Relaxed structures from a DFT study of Mo on Ir's site in Ir (Fm-3m)

They can include metastable forms and reference structures, such as a clean host or a free molecule. Learned potentials proposed many of the starting structures, and made any amorphous part.

A periodic cell (Ir215Mo), relaxed in r2SCAN:
216
Lattice="0 11.5368 11.5368 11.5368 0 11.5368 11.5368 11.5368 0" pbc="T T T"
Mo 0 0 0
Ir 1.912 1.912 0
Ir 3.863 3.863 0
Ir 5.768 5.768 0
Ir 7.674 7.674 0
Ir 9.625 9.625 0
Ir 1.912 0 1.912
Ir 0 1.912 1.912
Ir 3.842 1.922 1.922
Ir 1.922 3.842 1.922
Ir 5.769 3.845 1.924
Ir 3.845 5.769 1.924
Ir 7.692 5.768 1.924
Ir 5.768 7.692 1.924
Ir 9.614 7.694 1.922
Ir 7.694 9.614 1.922
Ir 11.537 9.625 1.912
Ir 9.625 11.537 1.912
Ir 1.922 1.922 3.842
Ir 5.769 1.924 3.845
Ir 3.843 3.843 3.843
Ir 7.691 3.846 3.846
Ir 1.924 5.769 3.845
Ir 5.768 5.768 3.847
Ir 9.613 5.768 3.845
Ir 3.846 7.691 3.846
Ir 7.693 7.693 3.843
Ir 5.768 9.613 3.845
Ir 9.614 9.614 3.842
Ir 11.537 11.537 3.846
Ir 3.863 0 3.863
Ir 0 3.863 3.863
Ir 11.537 7.674 3.863
Ir 7.674 11.537 3.863
Ir 5.768 0 5.768
Ir 3.845 1.924 5.769
Ir 7.692 1.924 5.768
Ir 1.924 3.845 5.769
Ir 5.768 3.847 5.768
Ir 9.613 3.845 5.768
Ir 0 5.768 5.768
Ir 3.847 5.768 5.768
Ir 7.69 5.768 5.768
Ir 11.537 5.768 5.768
Ir 1.924 7.692 5.768
Ir 5.768 7.69 5.768
Ir 9.613 7.692 5.769
Ir 13.461 7.692 5.769
Ir 3.845 9.613 5.768
Ir 7.692 9.613 5.769
Ir 11.537 9.615 5.766
Ir 15.381 9.613 5.769
Ir 5.768 11.537 5.768
Ir 9.615 11.537 5.766
Ir 13.458 11.537 5.766
Ir 7.692 13.461 5.769
Ir 11.537 13.458 5.766
Ir 9.613 15.381 5.769
Ir 7.674 0 7.674
Ir 5.768 1.924 7.692
Ir 9.614 1.922 7.694
Ir 3.846 3.846 7.691
Ir 7.693 3.843 7.693
Ir 11.537 3.863 7.674
Ir 1.924 5.768 7.692
Ir 5.768 5.768 7.69
Ir 9.613 5.769 7.692
Ir 13.461 5.769 7.692
Ir 0 7.674 7.674
Ir 3.843 7.693 7.693
Ir 7.691 7.691 7.691
Ir 11.537 7.692 7.692
Ir 15.383 7.691 7.691
Ir 1.922 9.614 7.694
Ir 5.769 9.613 7.692
Ir 9.614 9.614 7.691
Ir 13.46 9.614 7.691
Ir 17.305 9.613 7.692
Ir 3.863 11.537 7.674
Ir 7.692 11.537 7.692
Ir 11.537 11.537 7.691
Ir 15.382 11.537 7.692
Ir 5.769 13.461 7.692
Ir 9.614 13.46 7.691
Ir 13.46 13.46 7.691
Ir 7.691 15.383 7.691
Ir 11.537 15.382 7.692
Ir 9.613 17.305 7.692
Ir 9.625 0 9.625
Ir 7.694 1.922 9.614
Ir 11.537 1.912 9.625
Ir 5.768 3.845 9.613
Ir 9.614 3.842 9.614
Ir 3.845 5.768 9.613
Ir 7.692 5.769 9.613
Ir 11.537 5.766 9.615
Ir 15.381 5.769 9.613
Ir 1.922 7.694 9.614
Ir 5.769 7.692 9.613
Ir 9.614 7.691 9.614
Ir 13.46 7.691 9.614
Ir 17.305 7.692 9.613
Ir 0 9.625 9.625
Ir 3.842 9.614 9.614
Ir 7.691 9.614 9.614
Ir 11.537 9.614 9.614
Ir 15.382 9.614 9.614
Ir 1.912 11.537 9.625
Ir 5.766 11.537 9.615
Ir 9.614 11.537 9.614
Ir 13.46 11.537 9.614
Ir 17.308 11.537 9.615
Ir 7.691 13.46 9.614
Ir 11.537 13.46 9.614
Ir 15.382 13.46 9.614
Ir 5.769 15.381 9.613
Ir 9.614 15.382 9.614
Ir 13.46 15.382 9.614
Ir 7.692 17.305 9.613
Ir 11.537 17.308 9.615
Ir 9.625 1.912 11.537
Ir 11.537 3.846 11.537
Ir 7.674 3.863 11.537
Ir 5.768 5.768 11.537
Ir 9.615 5.766 11.537
Ir 13.458 5.766 11.537
Ir 3.863 7.674 11.537
Ir 7.692 7.692 11.537
Ir 11.537 7.691 11.537
Ir 15.382 7.692 11.537
Ir 1.912 9.625 11.537
Ir 5.766 9.615 11.537
Ir 9.614 9.614 11.537
Ir 13.46 9.614 11.537
Ir 17.308 9.615 11.537
Ir 3.846 11.537 11.537
Ir 7.691 11.537 11.537
Ir 11.537 11.537 11.537
Ir 15.382 11.537 11.537
Ir 19.228 11.537 11.537
Ir 5.766 13.458 11.537
Ir 9.614 13.46 11.537
Ir 13.46 13.46 11.537
Ir 17.308 13.458 11.537
Ir 7.692 15.382 11.537
Ir 11.537 15.382 11.537
Ir 15.382 15.382 11.537
Ir 9.615 17.308 11.537
Ir 13.458 17.308 11.537
Ir 11.537 19.228 11.537
Ir 7.692 5.769 13.461
Ir 11.537 5.766 13.458
Ir 5.769 7.692 13.461
Ir 9.614 7.691 13.46
Ir 13.46 7.691 13.46
Ir 7.691 9.614 13.46
Ir 11.537 9.614 13.46
Ir 15.382 9.614 13.46
Ir 5.766 11.537 13.458
Ir 9.614 11.537 13.46
Ir 13.46 11.537 13.46
Ir 17.308 11.537 13.458
Ir 7.691 13.46 13.46
Ir 11.537 13.46 13.46
Ir 15.382 13.46 13.46
Ir 19.231 13.459 13.459
Ir 9.614 15.382 13.46
Ir 13.46 15.382 13.46
Ir 17.305 15.381 13.461
Ir 21.151 15.379 13.459
Ir 11.537 17.308 13.458
Ir 15.381 17.305 13.461
Ir 13.459 19.231 13.459
Ir 15.379 21.151 13.459
Ir 9.613 5.769 15.381
Ir 7.691 7.691 15.383
Ir 11.537 7.692 15.382
Ir 5.769 9.613 15.381
Ir 9.614 9.614 15.382
Ir 13.46 9.614 15.382
Ir 7.692 11.537 15.382
Ir 11.537 11.537 15.382
Ir 15.382 11.537 15.382
Ir 9.614 13.46 15.382
Ir 13.46 13.46 15.382
Ir 17.305 13.461 15.381
Ir 21.151 13.459 15.379
Ir 11.537 15.382 15.382
Ir 15.383 15.383 15.383
Ir 19.23 15.38 15.38
Ir 13.461 17.305 15.381
Ir 17.305 17.305 15.383
Ir 15.38 19.23 15.38
Ir 13.459 21.151 15.379
Ir 9.613 7.692 17.305
Ir 7.692 9.613 17.305
Ir 11.537 9.615 17.308
Ir 9.615 11.537 17.308
Ir 13.458 11.537 17.308
Ir 11.537 13.458 17.308
Ir 15.381 13.461 17.305
Ir 13.461 15.381 17.305
Ir 17.305 15.383 17.305
Ir 15.383 17.305 17.305
Ir 19.227 17.305 17.305
Ir 17.305 19.227 17.305
Ir 11.537 11.537 19.228
Ir 13.459 13.459 19.231
Ir 15.38 15.38 19.23
Ir 17.305 17.305 19.227
Ir 19.23 19.23 19.23
Ir 21.151 21.151 19.231
Ir 15.379 13.459 21.151
Ir 13.459 15.379 21.151
Ir 21.151 19.231 21.151
Ir 19.231 21.151 21.151
